Relaxed structures: amorphous C92H8 at 2.458 g/cm³

A learned potential made each cell by melting and quenching, and DFT then relaxed it at 0 K.

A cell of the glass, at a fixed density (C96H8), relaxed in r2SCAN+rVV10:
104
Lattice="9.2225 0 0 0 9.2225 0 0 0 9.2225" pbc="T T T"
C 2.014 1.525 0.223
C 4.102 8.031 0.228
C 1.286 6.679 0.261
H 6.982 7.786 0.32
C 4.986 4.557 0.581
H 1.412 4.635 0.746
C 4.225 5.759 0.702
C 6.568 8.752 0.699
C 7.889 2.936 0.758
C 1.695 8.009 0.859
C 9.203 2.541 0.981
C 1.167 5.616 1.128
C 5.21 8.515 1.13
C 8.84 8.893 1.205
C 3.103 7.806 1.388
C 5.818 4.252 1.628
C 1.986 1.587 1.721
C 6.805 3.165 1.673
C 3.776 6.399 1.901
C 0.747 8.495 1.917
C 7.532 9.047 1.879
C 0.81 2.199 2.101
H 3.082 3.958 2.195
C 4.855 8.632 2.442
C 3.063 1.024 2.522
C 0.975 5.696 2.492
C 3.36 8.738 2.548
C 5.684 5.11 2.739
C 7.556 1.134 2.787
C 6.972 2.446 2.873
H 0.345 6.468 2.908
C 4.527 5.949 3.042
C 7.059 7.97 2.953
H 0.524 2.35 3.125
C 2.552 3.884 3.136
C 7.278 6.695 3.242
C 0.994 8.631 3.27
C 1.451 4.725 3.388
C 6.918 5.407 3.527
C 5.831 8.659 3.456
C 3.653 1.705 3.567
C 2.364 8.308 3.634
C 8.293 0.949 3.94
C 2.912 2.887 4.012
C 7.183 3.002 4.208
C 9.204 9.169 4.203
C 7.489 4.389 4.397
C 5.62 0.312 4.481
C 4.567 1.218 4.532
C 0.766 4.416 4.549
C 4.404 6.077 4.474
C 2.583 7.734 4.854
H 5.028 5.363 5.01
C 7.648 1.782 5.101
C 2.269 2.643 5.25
C 8.692 4.745 5.242
C 3.549 6.764 5.275
C 8.678 8.418 5.298
C 1.121 3.405 5.414
C 6.568 0.595 5.612
C 0.199 7.315 5.662
C 1.559 7.555 5.827
C 4.406 1.721 5.941
C 7.411 8.598 5.871
H 4.702 2.785 6.046
C 2.881 1.634 6.12
C 9.072 3.59 6.239
C 8.867 6.101 6.208
C 8.31 2.316 6.334
C 6.812 7.471 6.505
H 1.024 0.882 6.576
C 5.44 0.849 6.712
C 3.291 6.407 6.745
C 2.09 0.752 6.754
C 7.505 6.314 6.772
C 5.473 7.559 7.02
C 2.253 5.318 7.244
C 0.696 5.566 7.187
C 2.176 7.449 7.181
C 4.867 8.752 7.166
C 6.922 5.207 7.477
C 4.708 6.355 7.547
C 8.138 1.925 7.632
C 0.075 4.303 7.621
C 5.504 5.062 7.567
C 2.388 8.899 7.762
C 2.447 4.023 7.903
C 7.866 4.35 8.04
C 1.423 6.482 8.077
C 5.673 1.389 8.211
C 8.022 0.651 8.341
C 1.14 3.495 8.251
C 3.85 8.978 8.284
C 3.564 3.377 8.389
C 5.011 3.884 8.44
C 6.024 2.784 8.451
C 7.501 3.045 8.546
C 4.292 1.116 8.702
C 6.754 0.484 8.806
C 3.342 2.035 8.916
C 4.293 6.664 8.927
C 1.487 9.178 8.994
C 9.131 0.012 9.097
C 0.922 2.462 9.094

A cell of the glass, at a fixed density (C97H8), relaxed in r2SCAN+rVV10:
105
Lattice="9.2542 0 0 0 9.2542 0 0 0 9.2542" pbc="T T T"
C 1.767 2.932 0.1
C 2.129 8.015 0.067
C 8.512 7.873 0.198
C 5.322 1.42 0.362
C 3.787 5.316 0.355
H 7.129 0.408 0.646
H 2.816 5.646 0.675
C 4.091 1.976 0.782
C 6.123 4.838 0.762
H 6.777 7.067 0.881
C 8.509 4.272 1.034
C 5.159 8.706 1.003
C 1.504 7.308 1.095
C 6.22 0.574 1.204
C 4.916 5.478 1.202
C 0.082 7.234 1.314
C 1.488 2.978 1.449
C 7.335 5.012 1.464
H 6.611 3.065 1.808
H 2.077 6.693 1.778
C 8.641 2.225 1.994
C 0.178 3.503 1.959
C 4.337 8.606 2.134
C 2.107 1.942 2.254
C 3.622 1.885 2.255
C 7.28 2.465 2.398
C 4.975 6.263 2.398
C 9.105 1.053 2.495
C 7.43 5.952 2.512
C 8.882 6.44 2.462
C 6.688 1.049 2.628
C 1.264 0.98 2.788
C 4.052 7.419 2.754
H 4 4.034 2.896
C 4.152 0.576 2.96
C 7.955 0.378 3.064
C 4.161 3.004 3.183
C 6.197 6.374 3.178
C 0.052 4.102 3.424
C 0.438 5.619 3.356
C 5.526 1.059 3.647
C 1.755 9.221 3.624
C 7.832 3.283 3.701
C 3.2 0.09 4.024
C 5.351 2.512 3.993
C 7.884 8.826 4.147
C 1.562 5.833 4.204
C 3.514 7.67 4.167
C 1.092 8.188 4.246
C 1.098 3.608 4.389
C 5.929 6.905 4.528
C 4.043 2.631 4.635
C 7.87 2.343 4.75
C 6.603 3.157 4.653
C 2.114 7.181 4.688
C 8.947 8.026 4.67
C 1.949 4.606 4.847
C 5.664 0.39 5.013
C 4.619 7.159 5.022
C 6.713 8.71 4.988
C 3.378 1.262 5.145
C 0.999 2.385 5.058
C 8.917 1.962 5.542
C 8.345 7.122 5.576
C 2.001 1.648 5.665
C 4.064 3.646 5.686
C 6.856 7.368 5.691
C 4.589 0.739 5.945
C 6.469 3.811 5.948
C 2.999 4.455 5.927
C 9.058 6.15 6.284
C 2.11 7.406 6.298
H 1.694 8.402 6.341
C 4.607 7.32 6.418
C 5.209 3.827 6.525
H 6.852 1.332 6.601
C 1.301 1 6.698
C 9.143 1.106 6.664
C 8.772 4.826 6.678
C 7.564 4.102 6.795
C 1.126 6.434 6.761
C 5.943 7.356 6.932
C 3.393 7.445 7.162
C 4.544 1.079 7.339
C 2.939 4.98 7.266
C 1.598 5.373 7.432
C 0.648 4.35 7.465
C 6.973 1.024 7.637
C 8.349 0.583 7.745
C 1.988 0.619 7.79
C 5.102 4.286 7.857
C 3.259 1.326 7.96
C 5.684 1.222 8.214
C 7.437 3.91 8.191
C 3.889 4.803 8.298
C 6.082 7.648 8.295
C 0.654 3.437 8.503
C 3.482 7.782 8.559
C 9.129 8.916 8.634
C 6.19 4.244 8.737
C 1.301 8.987 8.659
C 3.067 2.224 9.045
C 8.563 3.744 9.031
C 4.86 7.988 9.048
C 7.193 7.508 9.247

A cell of the glass, at a fixed density (C96H8), relaxed in r2SCAN+rVV10:
104
Lattice="9.2225 0 0 0 9.2225 0 0 0 9.2225" pbc="T T T"
H 4.247 2.542 0.234
C 3.546 9.124 0.152
C 5.754 8.466 0.29
C 0.792 3.93 0.445
C 2.256 1.948 0.529
C 6.129 0.606 0.577
C 8.734 4.608 0.624
C 4.374 8.085 0.65
C 2.394 0.564 0.758
C 1.181 2.689 1.066
C 6.072 3.665 1.148
C 3.854 6.931 1.249
C 1.373 9.109 1.486
C 1.316 7.658 1.581
C 4.482 5.747 1.68
C 2.444 6.822 1.676
C 6.185 1.233 1.844
C 8.504 5.422 1.83
C 0.069 7.026 1.831
C 5.803 5.036 1.93
C 7.037 5.94 2.013
C 0.406 2.117 2.1
C 6.209 2.631 2.119
C 0.426 0.673 2.207
C 3.454 4.959 2.283
C 7.027 7.279 2.394
C 8.331 7.865 2.361
C 2.257 5.678 2.491
C 8.852 4.478 2.94
C 6.064 8.203 2.918
C 6.14 0.422 2.962
C 8.945 3.048 2.952
C 8.708 9.116 2.965
C 3.896 4.024 3.124
H 3.447 1.485 3.29
C 5.373 4.378 3.365
C 5.996 3.072 3.461
C 5.141 7.899 3.875
C 4.556 6.633 4.028
C 2.996 3.388 4.063
C 2.065 5.783 4.062
C 5.586 0.901 4.213
C 3.049 2 4.161
C 8.432 4.932 4.212
C 8.461 0.216 4.341
C 8.514 2.691 4.275
C 3.215 6.762 4.341
C 5.294 5.429 4.426
C 5.661 2.287 4.594
C 8.789 6.265 4.682
C 0.944 6.568 4.743
H 6.863 6.813 4.707
C 4.83 9.041 4.652
C 2.2 4.374 4.752
C 8.554 1.502 4.923
C 8.076 3.851 4.976
C 7.828 7.175 4.966
C 2.789 7.897 5.022
C 8.008 8.558 5.318
C 3.172 1.317 5.47
C 1.516 7.602 5.502
C 3.667 9.036 5.541
C 5.602 5.415 5.742
C 5.195 2.898 5.836
C 1.351 4.048 5.809
H 5.895 7.558 5.858
H 0.634 4.795 6.09
C 7.487 3.863 6.311
C 8.436 1.425 6.381
C 4.074 2.19 6.38
C 5.927 4.122 6.441
C 5.662 6.745 6.533
C 2.502 2.033 6.567
C 1.33 2.893 6.576
C 8.099 9.208 6.728
H 7.921 4.739 6.763
C 1.292 7.934 6.953
C 4.011 8.648 6.99
C 7.86 2.667 7.14
C 4.356 7.213 7.12
C 9.049 8.093 7.202
H 1.804 8.857 7.203
C 0.134 2.284 7.252
C 8.327 6.976 7.445
C 3.465 6.294 7.619
C 2.035 6.663 7.638
C 3.456 1.727 7.675
C 6.781 6.83 7.652
C 7.114 9.22 7.834
C 3.774 0.309 8.003
C 5.622 4.548 8.044
C 8.995 5.901 8.023
C 3.988 4.948 8.07
C 1.177 5.723 8.137
H 0.353 1.765 8.183
C 6.95 2.427 8.321
C 6.698 5.576 8.433
C 6.523 8.099 8.378
C 3.034 4.067 8.55
C 6.843 1.11 8.677
C 1.66 4.501 8.705
C 8.052 5.177 8.742
C 3.304 2.619 8.903
C 6.128 3.456 8.976
